Relaxed structures from a DFT study of the CsCl-type NiAl(110) / 12.1 Cl atoms per nm² / CsCl-type NiAl(110) junction

They can include metastable forms and reference structures, such as a clean host or a free molecule. Learned potentials proposed many of the starting structures, and made any amorphous part.

The stack (Al51Cl7Ni51), relaxed in r2SCAN under constraints:
109
Lattice="7.0148 0 0 2.3382 8.267 0 0 0 38" pbc="T T F"
Ni 3.507 0 6.5
Al 5.846 0.827 6.5
Ni 1.169 1.653 6.5
Al 3.507 2.48 6.5
Ni 5.846 3.307 6.5
Al 1.169 4.133 6.5
Ni 3.507 4.96 6.5
Al 5.846 5.787 6.5
Ni 8.184 6.614 6.5
Al 3.507 7.44 6.5
Ni 0 0 8.525
Al 2.338 0.827 8.525
Ni 4.676 1.653 8.525
Al 7.015 2.48 8.525
Ni 2.338 3.307 8.525
Al 4.676 4.133 8.525
Ni 7.015 4.96 8.525
Al 2.338 5.787 8.525
Ni 4.676 6.614 8.525
Al 7.015 7.44 8.525
Ni 1.16 1.657 10.532
Al 3.512 2.47 10.547
Ni 5.843 3.29 10.512
Al 8.178 4.131 10.543
Ni 3.503 4.962 10.544
Al 5.848 5.777 10.549
Ni 8.183 6.614 10.548
Ni 5.848 8.251 10.535
Al 5.846 0.818 10.567
Al 3.495 7.444 10.554
Al 2.321 0.823 12.527
Al 4.69 4.118 12.524
Ni 4.678 1.631 12.608
Al 7.012 2.485 12.571
Ni 2.332 3.292 12.556
Ni 7.025 4.942 12.579
Al 2.318 5.775 12.573
Ni 4.669 6.616 12.558
Al 7.021 7.433 12.584
Ni 7.007 0.002 12.661
Ni 3.466 0.049 14.45
Ni 1.188 1.687 14.49
Ni 3.53 4.934 14.458
Al 5.84 5.749 14.541
Al 3.537 2.541 14.566
Ni 5.837 3.337 14.58
Ni 8.174 6.57 14.562
Al 3.491 7.327 14.597
Al 5.843 0.903 14.686
Al 1.185 4.13 14.662
Cl 2.006 0.316 16.332
Cl 8.025 7.811 16.543
Al 5.797 3.596 16.854
Cl 7.64 3.565 18.01
Cl 4.771 5.361 18.029
Cl 4.444 2.27 18.198
Cl 3.206 8.152 19.674
Al 4.439 3.95 19.836
Cl 6.901 7.345 19.902
Al 7.62 3.638 21.497
Al 3.158 6.709 21.487
Al 5.438 0.368 21.596
Ni 0.756 1.134 21.631
Al 3.057 1.926 21.631
Ni 5.351 2.763 21.736
Ni 2.992 4.314 21.665
Ni 5.376 5.19 21.668
Ni 7.763 6.053 21.709
Ni 5.456 7.686 21.762
Ni 8.94 7.69 23.531
Al 1.897 0.269 23.613
Ni 4.25 1.105 23.628
Al 6.599 1.915 23.619
Ni 1.87 2.762 23.59
Al 4.223 3.618 23.641
Al 1.88 5.226 23.627
Ni 4.237 6.068 23.64
Al 6.585 6.86 23.643
Ni 6.562 4.389 23.672
Al 5.426 0.267 25.628
Ni 0.739 1.101 25.637
Al 3.066 1.941 25.634
Ni 5.405 2.75 25.631
Al 7.75 3.579 25.646
Al 3.073 6.901 25.63
Ni 5.422 7.731 25.648
Ni 3.077 4.432 25.657
Al 5.409 5.241 25.663
Ni 7.75 6.058 25.659
Al 1.906 0.279 27.663
Ni 4.245 1.106 27.663
Al 6.583 1.933 27.663
Ni 1.906 2.76 27.663
Al 4.245 3.586 27.663
Ni 6.583 4.413 27.663
Al 1.906 5.24 27.663
Ni 4.245 6.066 27.663
Al 6.583 6.893 27.663
Ni 8.921 7.72 27.663
Al 5.414 0.279 29.688
Ni 0.737 1.106 29.688
Al 3.076 1.933 29.688
Ni 5.414 2.76 29.688
Al 7.752 3.586 29.688
Ni 3.076 4.413 29.688
Al 5.414 5.24 29.688
Ni 7.752 6.066 29.688
Al 3.076 6.893 29.688
Ni 5.414 7.72 29.688

The stack (Al51Cl7Ni51), relaxed in r2SCAN under constraints:
109
Lattice="7.0148 0 0 2.3382 8.267 0 0 0 38" pbc="T T F"
Ni 3.507 0 6.5
Al 5.846 0.827 6.5
Ni 1.169 1.653 6.5
Al 3.507 2.48 6.5
Ni 5.846 3.307 6.5
Al 1.169 4.133 6.5
Ni 3.507 4.96 6.5
Al 5.846 5.787 6.5
Ni 8.184 6.614 6.5
Al 3.507 7.44 6.5
Ni 0 0 8.525
Al 2.338 0.827 8.525
Ni 4.676 1.653 8.525
Al 7.015 2.48 8.525
Ni 2.338 3.307 8.525
Al 4.676 4.133 8.525
Ni 7.015 4.96 8.525
Al 2.338 5.787 8.525
Ni 4.676 6.614 8.525
Al 7.015 7.44 8.525
Ni 1.161 1.657 10.533
Al 3.513 2.47 10.548
Ni 5.843 3.29 10.513
Al 8.179 4.131 10.545
Ni 3.505 4.961 10.546
Ni 8.184 6.614 10.549
Ni 5.849 8.25 10.535
Al 5.847 0.818 10.569
Al 5.85 5.776 10.55
Al 3.496 7.444 10.555
Al 2.324 0.823 12.528
Al 4.694 4.116 12.528
Ni 4.68 1.631 12.612
Al 7.014 2.485 12.574
Ni 2.334 3.292 12.559
Ni 7.027 4.942 12.583
Al 2.319 5.776 12.573
Ni 4.67 6.615 12.559
Al 7.022 7.433 12.585
Ni 7.009 0.002 12.663
Ni 3.469 0.05 14.452
Ni 1.191 1.684 14.492
Ni 3.53 4.935 14.457
Al 5.84 5.747 14.546
Al 3.541 2.542 14.572
Ni 5.844 3.335 14.592
Ni 8.175 6.57 14.564
Al 3.493 7.327 14.6
Al 5.845 0.9 14.691
Al 1.189 4.13 14.665
Cl 2.017 0.311 16.336
Cl 8.035 7.803 16.547
Al 5.875 3.579 16.87
Cl 7.745 3.548 17.983
Cl 4.889 5.345 18.076
Cl 4.556 2.254 18.25
Cl 3.366 8.124 19.735
Al 4.594 3.929 19.891
Cl 7.063 7.313 19.964
Al 3.323 6.681 21.55
Al 7.785 3.608 21.565
Al 5.602 0.338 21.658
Ni 0.921 1.105 21.694
Al 3.222 1.896 21.695
Ni 3.156 4.285 21.729
Ni 5.54 5.159 21.727
Ni 5.514 2.735 21.793
Ni 7.927 6.024 21.773
Ni 5.621 7.655 21.826
Ni 9.105 7.661 23.594
Al 2.062 0.239 23.677
Ni 4.416 1.074 23.692
Al 6.763 1.886 23.681
Ni 2.035 2.732 23.655
Al 4.389 3.587 23.704
Ni 6.726 4.359 23.736
Al 2.045 5.197 23.692
Ni 4.403 6.037 23.704
Al 6.751 6.83 23.708
Al 5.592 0.236 25.693
Ni 0.905 1.07 25.702
Al 3.232 1.91 25.699
Ni 5.571 2.719 25.696
Al 7.916 3.548 25.711
Ni 3.243 4.402 25.722
Al 5.574 5.211 25.728
Ni 7.916 6.027 25.725
Al 3.239 6.87 25.695
Ni 5.588 7.701 25.714
Al 2.073 0.248 27.729
Ni 4.411 1.075 27.729
Al 6.75 1.902 27.729
Ni 2.073 2.728 27.729
Al 4.411 3.555 27.729
Ni 6.75 4.382 27.729
Al 2.073 5.208 27.729
Ni 4.411 6.035 27.729
Al 6.75 6.862 27.729
Ni 9.088 7.689 27.729
Al 5.581 0.248 29.754
Ni 0.904 1.075 29.754
Al 3.242 1.902 29.754
Ni 5.581 2.728 29.754
Al 7.919 3.555 29.754
Ni 3.242 4.382 29.754
Al 5.581 5.208 29.754
Ni 7.919 6.035 29.754
Al 3.242 6.862 29.754
Ni 5.581 7.689 29.754

The stack (Al51Cl7Ni51), relaxed in r2SCAN under constraints:
109
Lattice="7.0148 0 0 2.3382 8.267 0 0 0 38" pbc="T T F"
Ni 3.507 0 6.5
Al 5.846 0.827 6.5
Ni 1.169 1.653 6.5
Al 3.507 2.48 6.5
Ni 5.846 3.307 6.5
Al 1.169 4.133 6.5
Ni 3.507 4.96 6.5
Al 5.846 5.787 6.5
Ni 8.184 6.614 6.5
Al 3.507 7.44 6.5
Ni 0 0 8.525
Al 2.338 0.827 8.525
Ni 4.676 1.653 8.525
Al 7.015 2.48 8.525
Ni 2.338 3.307 8.525
Al 4.676 4.133 8.525
Ni 7.015 4.96 8.525
Al 2.338 5.787 8.525
Ni 4.676 6.614 8.525
Al 7.015 7.44 8.525
Ni 3.508 0.011 10.535
Ni 1.168 1.653 10.55
Al 3.506 2.487 10.543
Ni 5.853 3.299 10.54
Al 1.174 4.133 10.544
Ni 3.509 4.978 10.518
Al 5.848 5.79 10.544
Ni 8.198 6.608 10.533
Al 5.859 0.821 10.554
Al 3.505 7.449 10.562
Al 4.668 4.142 12.511
Al 7.043 7.44 12.526
Al 2.327 0.828 12.577
Ni 4.68 1.646 12.555
Al 7.028 2.49 12.588
Ni 2.332 3.31 12.572
Ni 7.025 4.953 12.567
Al 2.35 5.773 12.582
Ni 4.682 6.64 12.582
Ni 2.346 8.264 12.661
Ni 5.895 8.229 14.44
Al 3.5 2.489 14.537
Ni 5.77 3.362 14.512
Al 5.851 5.768 14.523
Ni 8.192 6.577 14.493
Al 5.862 0.951 14.609
Ni 1.179 1.697 14.562
Ni 3.585 4.898 14.57
Al 1.179 4.14 14.661
Al 3.516 7.348 14.671
Cl 7.383 7.922 16.336
Cl 1.389 0.421 16.515
Al 4.61 4.187 16.673
Cl 6.461 4.536 17.78
Cl 3.287 5.617 18.042
Cl 3.746 2.533 18.077
Cl 6.73 0.146 19.614
Al 3.36 4.14 19.759
Cl 5.761 7.587 19.816
Al 6.512 3.878 21.44
Al 2.045 6.946 21.416
Al 4.328 0.592 21.519
Al 1.949 2.156 21.546
Ni 6.658 1.381 21.562
Ni 1.893 4.54 21.595
Ni 4.272 5.416 21.592
Ni 6.653 6.294 21.633
Ni 4.244 2.985 21.665
Ni 4.344 7.911 21.688
Al 0.789 0.503 23.537
Ni 7.779 2.992 23.516
Al 7.788 5.46 23.549
Ni 7.831 7.923 23.459
Ni 3.142 1.338 23.551
Al 5.491 2.15 23.55
Al 3.117 3.85 23.567
Ni 5.452 4.624 23.602
Ni 3.131 6.301 23.563
Al 5.48 7.095 23.569
Al 4.325 0.508 25.553
Ni 6.655 1.341 25.563
Al 1.966 2.181 25.56
Ni 4.304 2.991 25.558
Al 6.65 3.82 25.571
Ni 1.976 4.674 25.58
Al 4.307 5.483 25.589
Ni 6.651 6.299 25.584
Al 8.988 7.141 25.555
Ni 4.322 7.974 25.573
Al 0.81 0.525 27.587
Ni 3.149 1.352 27.587
Al 5.487 2.179 27.587
Ni 7.825 3.005 27.587
Al 3.149 3.832 27.587
Ni 5.487 4.659 27.587
Al 7.825 5.486 27.587
Ni 3.149 6.312 27.587
Al 5.487 7.139 27.587
Ni 7.825 7.966 27.587
Al 4.318 0.525 29.612
Ni 6.656 1.352 29.612
Al 1.98 2.179 29.612
Ni 4.318 3.005 29.612
Al 6.656 3.832 29.612
Ni 1.98 4.659 29.612
Al 4.318 5.486 29.612
Ni 6.656 6.312 29.612
Al 8.994 7.139 29.612
Ni 4.318 7.966 29.612

The stack (Al51Cl7Ni51), relaxed in r2SCAN under constraints:
109
Lattice="7.0148 0 0 2.3382 8.267 0 0 0 38" pbc="T T F"
Ni 3.507 0 6.5
Al 5.846 0.827 6.5
Ni 1.169 1.653 6.5
Al 3.507 2.48 6.5
Ni 5.846 3.307 6.5
Al 1.169 4.133 6.5
Ni 3.507 4.96 6.5
Al 5.846 5.787 6.5
Ni 8.184 6.614 6.5
Al 3.507 7.44 6.5
Ni 0 0 8.525
Al 2.338 0.827 8.525
Ni 4.676 1.653 8.525
Al 7.015 2.48 8.525
Ni 2.338 3.307 8.525
Al 4.676 4.133 8.525
Ni 7.015 4.96 8.525
Al 2.338 5.787 8.525
Ni 4.676 6.614 8.525
Al 7.015 7.44 8.525
Al 5.839 0.827 10.548
Ni 1.17 1.657 10.532
Al 3.506 2.474 10.55
Ni 5.846 3.307 10.534
Ni 3.516 4.963 10.518
Ni 8.191 6.628 10.53
Ni 5.841 8.259 10.545
Al 8.178 4.14 10.552
Al 5.853 5.777 10.553
Al 3.509 7.438 10.555
Al 7.006 2.46 12.546
Al 2.331 5.773 12.538
Al 2.314 0.815 12.566
Ni 4.658 1.631 12.6
Ni 2.327 3.309 12.561
Al 4.666 4.097 12.551
Ni 7.002 4.939 12.631
Ni 4.681 6.568 12.592
Al 6.988 7.402 12.556
Ni 9.319 8.248 12.582
Ni 3.46 0.018 14.501
Al 5.792 0.761 14.547
Ni 1.154 1.632 14.506
Ni 5.851 3.295 14.503
Ni 3.504 4.941 14.534
Ni 8.213 6.575 14.498
Al 3.45 2.473 14.605
Al 1.204 4.113 14.608
Al 5.782 5.702 14.647
Al 3.492 7.398 14.562
Cl 6.524 1.828 16.388
Cl 6.668 7.01 16.365
Al 3.183 5.096 16.775
Cl 1.373 4.273 17.65
Cl 3.366 7.016 18.062
Cl 4.705 4.194 18.272
Cl 7.451 1.607 19.765
Cl 4.112 0.802 19.925
Al 4.023 5.711 19.897
Al 0.373 0.162 21.567
Al 7.183 5.359 21.599
Al 4.989 2.079 21.654
Ni 7.318 2.865 21.701
Al 2.611 3.646 21.676
Ni 2.568 6.029 21.748
Ni 4.944 6.907 21.709
Ni 2.68 1.136 21.812
Ni 4.903 4.481 21.802
Ni 7.32 7.776 21.761
Ni 6.152 1.137 23.594
Al 3.799 0.305 23.698
Al 1.45 1.977 23.669
Ni 3.796 2.814 23.685
Al 6.147 3.63 23.685
Ni 1.425 4.468 23.657
Al 3.777 5.32 23.714
Ni 6.107 6.105 23.741
Al 8.444 6.938 23.687
Ni 3.796 7.77 23.697
Al 0.285 0.341 25.688
Ni 2.632 1.17 25.708
Al 4.974 1.975 25.687
Ni 7.304 2.806 25.698
Al 2.616 3.647 25.696
Ni 4.956 4.456 25.699
Al 7.3 5.287 25.707
Ni 2.622 6.139 25.717
Al 4.957 6.95 25.726
Ni 7.301 7.768 25.718
Al 3.794 0.334 27.722
Ni 6.132 1.161 27.722
Al 1.456 1.987 27.722
Ni 3.794 2.814 27.722
Al 6.132 3.641 27.722
Ni 1.456 4.468 27.722
Al 3.794 5.294 27.722
Ni 6.132 6.121 27.722
Al 8.471 6.948 27.722
Ni 3.794 7.774 27.722
Al 0.287 0.334 29.747
Ni 2.625 1.161 29.747
Al 4.963 1.987 29.747
Ni 7.301 2.814 29.747
Al 2.625 3.641 29.747
Ni 4.963 4.468 29.747
Al 7.301 5.294 29.747
Ni 2.625 6.121 29.747
Al 4.963 6.948 29.747
Ni 7.301 7.774 29.747

The stack (Al51Cl7Ni51), relaxed in r2SCAN under constraints:
109
Lattice="7.0148 0 0 2.3382 8.267 0 0 0 38" pbc="T T F"
Ni 3.507 0 6.5
Al 5.846 0.827 6.5
Ni 1.169 1.653 6.5
Al 3.507 2.48 6.5
Ni 5.846 3.307 6.5
Al 1.169 4.133 6.5
Ni 3.507 4.96 6.5
Al 5.846 5.787 6.5
Ni 8.184 6.614 6.5
Al 3.507 7.44 6.5
Ni 0 0 8.525
Al 2.338 0.827 8.525
Ni 4.676 1.653 8.525
Al 7.015 2.48 8.525
Ni 2.338 3.307 8.525
Al 4.676 4.133 8.525
Ni 7.015 4.96 8.525
Al 2.338 5.787 8.525
Ni 4.676 6.614 8.525
Al 7.015 7.44 8.525
Ni 3.515 0.01 10.539
Al 5.852 0.824 10.548
Ni 1.166 1.654 10.547
Al 3.5 2.485 10.54
Ni 5.849 3.311 10.537
Al 8.179 4.133 10.548
Ni 3.507 4.968 10.522
Al 5.836 5.795 10.557
Ni 8.181 6.616 10.551
Al 3.514 7.437 10.56
Ni 4.653 1.638 12.537
Al 4.674 4.127 12.539
Al 2.322 5.76 12.544
Al 2.318 0.808 12.561
Al 7.008 2.464 12.573
Ni 2.332 3.301 12.578
Ni 6.991 4.959 12.575
Ni 4.661 6.591 12.647
Al 6.986 7.442 12.578
Ni 2.338 8.248 12.589
Ni 3.489 0.017 14.517
Ni 1.156 1.672 14.518
Ni 5.83 3.295 14.473
Ni 3.497 4.911 14.53
Ni 8.16 6.588 14.45
Al 5.799 0.814 14.621
Al 3.535 2.506 14.566
Al 8.17 4.118 14.635
Al 3.417 7.333 14.647
Al 5.864 5.76 14.742
Cl 1.935 0.349 16.372
Al 3.896 4.688 16.768
Cl 5.793 5.675 17.34
Cl 3.918 2.949 18.201
Cl 2.334 5.686 18.15
Cl 7.694 2.698 19.043
Cl 5.485 0.196 19.763
Al 2.348 4.028 19.777
Cl 4.527 7.687 19.989
Al 0.706 2.251 21.542
Al 7.827 7.045 21.576
Al 3.087 0.7 21.681
Ni 5.409 1.458 21.738
Al 5.269 3.977 21.657
Ni 3.011 5.49 21.692
Ni 3.003 3.09 21.846
Ni 7.712 4.66 21.801
Ni 5.416 6.383 21.788
Ni 3.105 7.999 21.84
Ni 6.562 3.064 23.624
Ni 6.583 8.014 23.613
Al 6.559 0.591 23.686
Ni 1.875 1.44 23.679
Al 4.247 2.242 23.716
Al 1.874 3.938 23.736
Al 6.544 5.547 23.704
Ni 1.899 6.395 23.729
Al 4.233 7.187 23.718
Ni 4.194 4.728 23.768
Al 3.06 0.589 25.699
Ni 5.392 1.417 25.717
Al 0.704 2.259 25.708
Ni 3.047 3.065 25.721
Al 5.397 3.893 25.715
Ni 7.729 4.751 25.728
Ni 5.387 6.373 25.729
Al 7.725 7.22 25.709
Ni 3.059 8.051 25.723
Al 3.048 5.563 25.753
Al 6.557 0.598 27.742
Ni 1.88 1.425 27.742
Al 4.218 2.252 27.742
Ni 6.557 3.079 27.742
Al 1.88 3.905 27.742
Ni 4.218 4.732 27.742
Al 6.557 5.559 27.742
Ni 1.88 6.385 27.742
Al 4.218 7.212 27.742
Ni 6.557 8.039 27.742
Al 3.049 0.598 29.767
Ni 5.387 1.425 29.767
Al 0.711 2.252 29.767
Ni 3.049 3.079 29.767
Al 5.387 3.905 29.767
Ni 7.726 4.732 29.767
Al 3.049 5.559 29.767
Ni 5.387 6.385 29.767
Al 7.726 7.212 29.767
Ni 3.049 8.039 29.767

The stack (Al51Cl7Ni51), relaxed in r2SCAN under constraints:
109
Lattice="7.0148 0 0 2.3382 8.267 0 0 0 38" pbc="T T F"
Ni 3.507 0 6.5
Al 5.846 0.827 6.5
Ni 1.169 1.653 6.5
Al 3.507 2.48 6.5
Ni 5.846 3.307 6.5
Al 1.169 4.133 6.5
Ni 3.507 4.96 6.5
Al 5.846 5.787 6.5
Ni 8.184 6.614 6.5
Al 3.507 7.44 6.5
Ni 0 0 8.525
Al 2.338 0.827 8.525
Ni 4.676 1.653 8.525
Al 7.015 2.48 8.525
Ni 2.338 3.307 8.525
Al 4.676 4.133 8.525
Ni 7.015 4.96 8.525
Al 2.338 5.787 8.525
Ni 4.676 6.614 8.525
Al 7.015 7.44 8.525
Ni 3.494 0.009 10.543
Ni 1.169 1.65 10.549
Ni 5.856 3.306 10.542
Al 1.186 4.128 10.546
Ni 3.514 4.972 10.506
Al 5.842 5.797 10.539
Ni 8.188 6.61 10.529
Al 5.848 0.829 10.563
Al 3.509 2.484 10.557
Al 3.501 7.45 10.562
Al 4.672 4.15 12.518
Ni 7.031 4.977 12.537
Al 2.336 5.788 12.544
Al 7.031 7.451 12.524
Al 2.334 0.838 12.593
Ni 4.671 1.669 12.607
Al 7.047 2.493 12.567
Ni 2.362 3.31 12.611
Ni 4.675 6.638 12.593
Ni 0.003 0.011 12.654
Ni 5.838 3.335 14.44
Ni 5.891 8.217 14.447
Ni 3.514 4.975 14.51
Al 5.822 5.724 14.546
Ni 8.161 6.576 14.475
Al 5.872 0.933 14.6
Ni 1.175 1.687 14.559
Al 8.175 4.137 14.632
Al 3.518 2.528 14.697
Al 3.51 7.373 14.655
Cl 7.373 7.904 16.326
Cl 1.338 0.355 16.548
Al 3.704 4.724 16.743
Cl 3.773 2.582 17.284
Cl 2.075 5.361 18.261
Cl 5.211 5.565 18.252
Cl 6.952 1.326 19.789
Cl 3.62 0.49 20.035
Al 3.612 5.437 20.004
Al 9.25 8.184 21.63
Al 4.501 1.827 21.72
Al 6.696 5.092 21.708
Ni 6.841 2.593 21.761
Al 2.136 3.386 21.76
Ni 4.426 6.68 21.821
Ni 2.194 0.887 21.907
Ni 4.409 4.216 21.856
Ni 2.079 5.794 21.856
Ni 6.836 7.512 21.853
Ni 5.665 0.886 23.669
Ni 7.963 4.216 23.741
Al 3.311 0.05 23.79
Al 0.961 1.73 23.754
Ni 3.316 2.557 23.774
Al 5.663 3.374 23.759
Al 3.297 5.066 23.796
Ni 5.613 5.848 23.816
Al 7.955 6.689 23.783
Ni 3.295 7.53 23.808
Al 6.809 0.097 25.781
Ni 2.146 0.924 25.795
Al 4.49 1.725 25.773
Ni 6.818 2.561 25.782
Al 2.133 3.399 25.783
Ni 4.474 4.205 25.787
Al 6.814 5.037 25.791
Ni 2.139 5.892 25.802
Al 4.472 6.699 25.814
Ni 6.811 7.517 25.809
Al 3.308 0.087 27.811
Ni 5.647 0.914 27.811
Al 0.97 1.74 27.811
Ni 3.308 2.567 27.811
Al 5.647 3.394 27.811
Ni 7.985 4.22 27.811
Al 3.308 5.047 27.811
Ni 5.647 5.874 27.811
Al 7.985 6.7 27.811
Ni 3.308 7.527 27.811
Al 6.816 0.087 29.836
Ni 2.139 0.914 29.836
Al 4.478 1.74 29.836
Ni 6.816 2.567 29.836
Al 2.139 3.394 29.836
Ni 4.478 4.22 29.836
Al 6.816 5.047 29.836
Ni 2.139 5.874 29.836
Al 4.478 6.7 29.836
Ni 6.816 7.527 29.836

The stack (Al51Cl7Ni51), relaxed in r2SCAN under constraints:
109
Lattice="7.0148 0 0 2.3382 8.267 0 0 0 38" pbc="T T F"
Ni 3.507 0 6.5
Al 5.846 0.827 6.5
Ni 1.169 1.653 6.5
Al 3.507 2.48 6.5
Ni 5.846 3.307 6.5
Al 1.169 4.133 6.5
Ni 3.507 4.96 6.5
Al 5.846 5.787 6.5
Ni 8.184 6.614 6.5
Al 3.507 7.44 6.5
Ni 0 0 8.525
Al 2.338 0.827 8.525
Ni 4.676 1.653 8.525
Al 7.015 2.48 8.525
Ni 2.338 3.307 8.525
Al 4.676 4.133 8.525
Ni 7.015 4.96 8.525
Al 2.338 5.787 8.525
Ni 4.676 6.614 8.525
Al 7.015 7.44 8.525
Ni 3.507 0.009 10.536
Ni 5.849 3.303 10.535
Al 1.173 4.137 10.539
Ni 3.513 4.978 10.522
Ni 8.194 6.612 10.534
Al 5.861 0.824 10.56
Ni 1.171 1.658 10.553
Al 3.509 2.488 10.553
Al 5.848 5.794 10.55
Al 3.504 7.454 10.566
Al 4.677 4.147 12.523
Al 7.045 7.449 12.535
Al 2.335 0.837 12.583
Ni 4.702 1.656 12.573
Al 7.033 2.5 12.591
Ni 2.322 3.329 12.572
Ni 7.036 4.957 12.565
Al 2.344 5.789 12.577
Ni 4.675 6.65 12.593
Ni 0.014 0.01 12.683
Al 3.496 2.498 14.512
Al 5.86 5.776 14.512
Ni 8.197 6.589 14.502
Ni 5.903 8.239 14.454
Al 5.869 0.971 14.636
Ni 1.183 1.699 14.569
Ni 5.801 3.382 14.561
Ni 3.548 4.917 14.555
Al 8.188 4.149 14.703
Al 3.52 7.346 14.703
Cl 7.404 7.967 16.363
Cl 1.463 0.4 16.536
Al 4.662 4.141 16.517
Cl 3.938 2.775 18.128
Cl 5.413 5.557 18.122
Cl 2.047 5.475 18.605
Al 3.783 4.751 19.705
Cl 7.067 0.789 19.754
Cl 6.091 8.217 19.993
Al 6.782 4.55 21.633
Al 2.354 7.637 21.576
Al 4.624 1.281 21.669
Ni 6.951 2.068 21.695
Al 2.247 2.807 21.696
Ni 4.489 3.677 21.741
Ni 2.211 5.213 21.748
Ni 4.542 6.082 21.697
Ni 2.32 0.302 21.844
Ni 6.943 6.965 21.798
Ni 5.793 0.344 23.605
Al 1.084 1.183 23.68
Ni 3.435 2.018 23.705
Al 5.769 2.845 23.676
Ni 1.057 3.666 23.656
Al 3.421 4.526 23.704
Al 8.098 6.137 23.69
Ni 3.445 6.98 23.714
Al 5.783 7.782 23.732
Ni 5.741 5.323 23.753
Ni 2.278 0.394 25.728
Al 4.622 1.191 25.702
Ni 6.944 2.022 25.703
Al 2.258 2.865 25.706
Ni 4.6 3.671 25.708
Al 6.944 4.5 25.714
Ni 2.272 5.354 25.713
Al 4.602 6.166 25.742
Ni 6.949 6.977 25.733
Al 2.27 7.822 25.7
Ni 5.782 0.383 27.736
Al 1.105 1.21 27.736
Ni 3.443 2.036 27.736
Al 5.782 2.863 27.736
Ni 1.105 3.69 27.736
Al 3.443 4.516 27.736
Ni 5.782 5.343 27.736
Al 8.12 6.17 27.736
Ni 3.443 6.996 27.736
Al 5.782 7.823 27.736
Ni 2.274 0.383 29.761
Al 4.612 1.21 29.761
Ni 6.951 2.036 29.761
Al 2.274 2.863 29.761
Ni 4.612 3.69 29.761
Al 6.951 4.516 29.761
Ni 2.274 5.343 29.761
Al 4.612 6.17 29.761
Ni 6.951 6.996 29.761
Al 2.274 7.823 29.761

The stack (Al51Cl7Ni51), relaxed in r2SCAN under constraints:
109
Lattice="7.0148 0 0 2.3382 8.267 0 0 0 38" pbc="T T F"
Ni 3.507 0 6.5
Al 5.846 0.827 6.5
Ni 1.169 1.653 6.5
Al 3.507 2.48 6.5
Ni 5.846 3.307 6.5
Al 1.169 4.133 6.5
Ni 3.507 4.96 6.5
Al 5.846 5.787 6.5
Ni 8.184 6.614 6.5
Al 3.507 7.44 6.5
Ni 0 0 8.525
Al 2.338 0.827 8.525
Ni 4.676 1.653 8.525
Al 7.015 2.48 8.525
Ni 2.338 3.307 8.525
Al 4.676 4.133 8.525
Ni 7.015 4.96 8.525
Al 2.338 5.787 8.525
Ni 4.676 6.614 8.525
Al 7.015 7.44 8.525
Ni 3.51 0.006 10.541
Ni 1.186 1.667 10.535
Al 3.519 2.479 10.543
Ni 5.852 3.315 10.534
Al 8.181 4.146 10.548
Ni 3.514 4.972 10.522
Ni 8.189 6.628 10.533
Al 5.856 0.827 10.556
Al 5.842 5.793 10.556
Al 3.51 7.447 10.567
Al 7.015 2.466 12.538
Ni 2.348 3.307 12.541
Al 4.668 4.109 12.547
Al 2.334 5.781 12.548
Al 6.991 7.415 12.546
Al 2.326 0.818 12.576
Ni 4.678 1.636 12.595
Ni 6.986 4.956 12.603
Ni 4.662 6.598 12.634
Ni 9.343 8.243 12.634
Ni 3.49 0.012 14.499
Ni 1.164 1.652 14.494
Ni 5.864 3.315 14.494
Al 1.211 4.13 14.532
Ni 3.49 4.906 14.539
Ni 8.188 6.596 14.487
Al 5.803 0.793 14.564
Al 3.458 2.465 14.605
Al 5.778 5.705 14.635
Al 3.491 7.413 14.707
Cl 6.552 1.959 16.382
Cl 6.703 6.963 16.376
Al 3.286 5.196 16.775
Cl 3.368 7.35 17.295
Cl 1.664 4.515 18.248
Cl 4.785 4.378 18.327
Cl 7.437 1.698 19.815
Al 3.196 4.31 20.045
Cl 5.585 7.623 20.035
Al 4.117 0.654 21.731
Al 1.707 2.218 21.691
Ni 6.394 1.339 21.845
Al 6.263 3.965 21.816
Al 8.861 7.045 21.811
Ni 3.974 3.054 21.899
Ni 1.687 4.643 21.927
Ni 4.03 5.514 21.883
Ni 6.465 6.365 21.883
Ni 4.124 7.954 21.94
Ni 7.586 8.007 23.745
Al 0.564 0.548 23.809
Ni 2.888 1.381 23.769
Al 5.244 2.204 23.809
Ni 7.566 3.035 23.753
Al 7.538 5.524 23.848
Al 5.243 7.138 23.831
Al 2.876 3.874 23.855
Ni 5.176 4.677 23.895
Ni 2.9 6.324 23.909
Al 4.051 0.532 25.82
Ni 6.385 1.361 25.837
Al 1.705 2.192 25.828
Ni 4.045 2.998 25.841
Al 6.391 3.833 25.84
Al 8.714 7.164 25.84
Ni 4.053 7.982 25.845
Ni 1.7 4.675 25.857
Al 4.044 5.495 25.892
Ni 6.374 6.314 25.872
Al 0.54 0.538 27.867
Ni 2.878 1.364 27.867
Al 5.217 2.191 27.867
Ni 7.555 3.018 27.867
Al 2.878 3.844 27.867
Ni 5.217 4.671 27.867
Al 7.555 5.498 27.867
Ni 2.878 6.324 27.867
Al 5.217 7.151 27.867
Ni 7.555 7.978 27.867
Al 4.047 0.538 29.892
Ni 6.386 1.364 29.892
Al 1.709 2.191 29.892
Ni 4.047 3.018 29.892
Al 6.386 3.844 29.892
Ni 1.709 4.671 29.892
Al 4.047 5.498 29.892
Ni 6.386 6.324 29.892
Al 8.724 7.151 29.892
Ni 4.047 7.978 29.892
